Relaxed structures: Cmcm Sr3Sn2O7(100) on Fm-3m LaN(100)

2 cells of Sr3Sn2O7(100) on 5 of LaN(100), with [011] along [01-3]; the film is strained by +3.6% and +2.1% in the plane and −1.8% along its normal. The learned potential PET-MAD placed the film on the substrate, for up to three pairs of terminations. DFT then relaxed up to 6 Å on each side of the interface, with the rest of the substrate held and the rest of the film rigid, and the same atoms of each slab alone.

The interface (45 La, 45 N, 56 O, 16 Sn and 24 Sr atoms), relaxed in r2SCAN+rVV10:
186
Lattice="3.7406 7.4812 0 -7.4812 3.7406 0 0 0 56" pbc="T T F"
La -7.479 3.743 7.335
La -3.738 3.743 7.335
La 0.002 3.743 7.335
La -3.738 7.483 7.335
La 0.002 7.484 7.335
N -1.877 1.858 7.429
N -5.617 5.598 7.429
N -1.877 5.598 7.429
N 1.864 5.598 7.429
N -1.877 9.339 7.429
N -0.004 0.003 9.78
N -3.744 3.743 9.78
N -0.004 3.743 9.78
N -3.744 7.484 9.78
N -0.004 7.484 9.78
La -1.868 1.871 9.862
La -5.608 5.611 9.862
La -1.868 5.611 9.862
La 1.873 5.611 9.862
La -1.868 9.352 9.862
La 0 0 12.456
N -1.87 1.87 12.456
La -3.741 3.741 12.456
La 0 3.741 12.456
N -5.611 5.611 12.456
N -1.87 5.611 12.456
N 1.87 5.611 12.456
La -3.741 7.481 12.456
La 0 7.481 12.456
N -1.87 9.351 12.456
N 0 0 15.101
La -1.87 1.87 15.101
N -3.741 3.741 15.101
N 0 3.741 15.101
La -5.611 5.611 15.101
La -1.87 5.611 15.101
La 1.87 5.611 15.101
N -3.741 7.481 15.101
N 0 7.481 15.101
La -1.87 9.351 15.101
La 0 0 17.746
N -1.87 1.87 17.746
La -3.741 3.741 17.746
La 0 3.741 17.746
N -5.611 5.611 17.746
N -1.87 5.611 17.746
N 1.87 5.611 17.746
La -3.741 7.481 17.746
La 0 7.481 17.746
N -1.87 9.351 17.746
N 0 0 20.391
La -1.87 1.87 20.391
N -3.741 3.741 20.391
N 0 3.741 20.391
La -5.611 5.611 20.391
La -1.87 5.611 20.391
La 1.87 5.611 20.391
N -3.741 7.481 20.391
N 0 7.481 20.391
La -1.87 9.351 20.391
La 0 0 23.036
N -1.87 1.87 23.036
La -3.741 3.741 23.036
La 0 3.741 23.036
N -5.611 5.611 23.036
N -1.87 5.611 23.036
N 1.87 5.611 23.036
La -3.741 7.481 23.036
La 0 7.481 23.036
N -1.87 9.351 23.036
La -5.559 5.595 25.643
La -1.878 1.779 25.683
N -0.041 3.719 25.718
La -1.888 5.649 25.701
La 1.864 5.624 25.713
N -0.034 7.436 25.652
N -3.779 7.591 25.694
La -1.86 9.339 25.733
N -7.387 3.745 25.766
N -3.642 3.708 25.823
N -5.703 5.81 28.016
La -0.077 3.622 28.096
N -1.924 1.565 28.163
N 1.492 5.398 28.211
N -2.212 5.817 28.188
La -3.567 3.69 28.264
La -7.21 3.867 28.33
La -3.914 7.591 28.304
N -1.74 9.595 28.25
La -0.044 7.367 28.35
O -1.78 3.49 30.795
O -6.502 4.513 30.808
O -0.401 6.995 30.814
O -3.771 8.515 30.79
Sr -1.507 0.881 30.974
Sr 0.747 4.56 31.019
Sr -2.728 6.006 31.024
Sr -1.581 9.696 31.031
O -3.98 4.41 32.497
O 1.72 6.285 32.558
O -5.339 7.033 32.597
O 0.389 9.039 32.573
Sn -5.99 5.034 32.703
Sn -2.191 3.311 32.778
Sn -0.253 7.05 32.846
Sn -4.063 8.759 32.788
O -1.022 5.087 33.021
O -0.475 2.076 33.058
O -2.245 7.684 33.057
O -2.921 10.497 33.151
Sr 0.63 3.978 34.745
O -5.605 5.205 34.739
O -2.595 3.25 34.759
Sr -3.145 5.943 34.781
O 0.123 7.218 34.793
Sr 2.61 7.759 34.751
O -4.476 8.636 34.769
Sr -1.204 9.718 34.798
O -0.308 2.258 36.466
O -1.246 5.062 36.453
O -2.178 7.869 36.466
O -3.116 10.673 36.453
Sn -2.187 3.185 36.754
Sn -5.912 5.066 36.753
Sn -0.301 6.936 36.753
Sn -4.057 8.796 36.754
O -4.052 4.12 36.981
O 1.559 5.99 36.981
O -4.979 6.929 37.001
O 0.631 8.799 37.001
Sr 0.541 4.101 38.498
Sr -3.028 6.012 38.499
Sr 2.583 7.882 38.499
Sr -1.329 9.712 38.498
O -1.866 3.314 38.748
O -6.235 4.943 38.747
O -0.624 6.813 38.747
O -3.736 8.925 38.748
O -4.668 2.375 40.857
O 0.943 4.245 40.857
O -3.436 5.884 40.858
O 2.175 7.754 40.858
Sr -2.266 3.166 41.106
Sr -5.83 5.078 41.106
Sr -0.22 6.948 41.106
Sr -4.137 8.777 41.106
O -0.306 2.255 42.607
O -1.246 5.059 42.619
O -2.176 7.866 42.607
O -3.116 10.669 42.619
Sn 0.618 4.12 42.851
Sn -3.106 6.002 42.851
Sn 2.505 7.872 42.851
Sn -1.252 9.731 42.851
O -4.985 6.931 43.142
O 0.626 8.801 43.142
O -4.048 4.126 43.151
O 1.562 5.996 43.151
O -0.88 0.626 44.838
Sr -2.192 3.173 44.827
O 0.268 3.865 44.838
Sr -5.918 5.108 44.825
O -2.75 6.237 44.838
Sr -0.307 6.978 44.825
Sr -4.063 8.784 44.827
O -1.602 9.476 44.838
O -4.076 4.136 46.442
O 1.535 6.006 46.442
O -4.971 6.958 46.614
O 0.64 8.828 46.614
Sn 0.612 4.108 46.828
Sn -3.101 6.009 46.827
Sn 2.51 7.879 46.827
Sn -1.258 9.719 46.828
O -1.26 5.027 46.939
O -3.13 10.638 46.939
O -0.282 2.239 47.17
O -2.153 7.85 47.17
Sr -2.356 3.275 48.519
Sr -5.738 4.955 48.52
Sr -0.127 6.826 48.52
Sr -4.226 8.886 48.519
O -4.721 2.577 48.785
O 0.89 4.448 48.785
O -3.384 5.673 48.785
O 2.227 7.543 48.785

The strained slab of Cmcm Sr3Sn2O7(100) alone (56 O, 16 Sn and 24 Sr atoms), relaxed in r2SCAN+rVV10:
96
Lattice="3.7406 7.4812 0 -7.4812 3.7406 0 0 0 32" pbc="T T F"
O -1.907 3.432 7.018
O -6.377 5.053 7.017
O -0.766 6.925 7.016
O -3.778 9.042 7.018
Sr 0.528 3.82 7.244
Sr -2.946 5.778 7.244
Sr 2.664 7.647 7.244
Sr -1.344 9.432 7.244
O -4.226 3.816 8.738
O 1.384 5.686 8.738
O -4.754 6.758 8.728
O 0.858 8.629 8.729
Sn -2.226 3.129 8.976
Sn -5.942 5.009 8.976
Sn -0.331 6.88 8.976
Sn -4.096 8.739 8.977
O -0.233 2.455 9.29
O -1.52 5.143 9.294
O -2.104 8.066 9.29
O -3.39 10.753 9.294
O -2.601 2.948 10.966
Sr 0.532 4.21 10.985
O -5.539 5.107 10.966
Sr -3.184 6.085 10.986
O 0.072 6.978 10.965
Sr 2.427 7.956 10.986
O -4.471 8.558 10.966
Sr -1.338 9.821 10.985
O -0.358 2.249 12.669
O -1.296 5.053 12.657
O -2.229 7.86 12.669
O -3.166 10.664 12.657
Sn -2.237 3.176 12.957
Sn -5.963 5.056 12.956
Sn -0.352 6.927 12.956
Sn -4.107 8.787 12.957
O -4.102 4.111 13.185
O 1.509 5.981 13.185
O -5.03 6.92 13.204
O 0.581 8.79 13.204
Sr 0.491 4.092 14.702
Sr -3.078 6.002 14.702
Sr 2.533 7.873 14.702
Sr -1.379 9.703 14.702
O -1.916 3.305 14.951
O -6.286 4.933 14.95
O -0.675 6.804 14.95
O -3.786 8.916 14.951
O -4.718 2.366 17.06
O 0.893 4.236 17.06
O -3.486 5.875 17.061
O 2.124 7.745 17.061
Sr -2.317 3.157 17.309
Sr -5.881 5.069 17.309
Sr -0.27 6.939 17.309
Sr -4.187 8.768 17.309
O -0.356 2.245 18.81
O -1.296 5.049 18.823
O -2.226 7.856 18.81
O -3.166 10.66 18.823
Sn 0.568 4.111 19.054
Sn -3.156 5.992 19.054
Sn 2.454 7.863 19.054
Sn -1.302 9.722 19.054
O -5.035 6.921 19.345
O 0.576 8.792 19.345
O -4.099 4.116 19.354
O 1.512 5.987 19.354
O -0.93 0.617 21.041
Sr -2.243 3.164 21.03
O 0.218 3.856 21.041
Sr -5.968 5.098 21.028
O -2.801 6.228 21.041
Sr -0.357 6.969 21.028
Sr -4.113 8.774 21.03
O -1.652 9.466 21.041
O -4.126 4.127 22.645
O 1.485 5.997 22.645
O -5.021 6.949 22.817
O 0.59 8.819 22.817
Sn 0.562 4.098 23.031
Sn -3.151 6 23.03
Sn 2.46 7.87 23.03
Sn -1.309 9.709 23.031
O -1.31 5.018 23.142
O -3.181 10.629 23.142
O -0.333 2.23 23.373
O -2.203 7.841 23.373
Sr -2.406 3.265 24.722
Sr -5.788 4.946 24.723
Sr -0.177 6.816 24.723
Sr -4.276 8.876 24.722
O -4.771 2.568 24.988
O 0.839 4.438 24.988
O -3.434 5.664 24.988
O 2.176 7.534 24.988
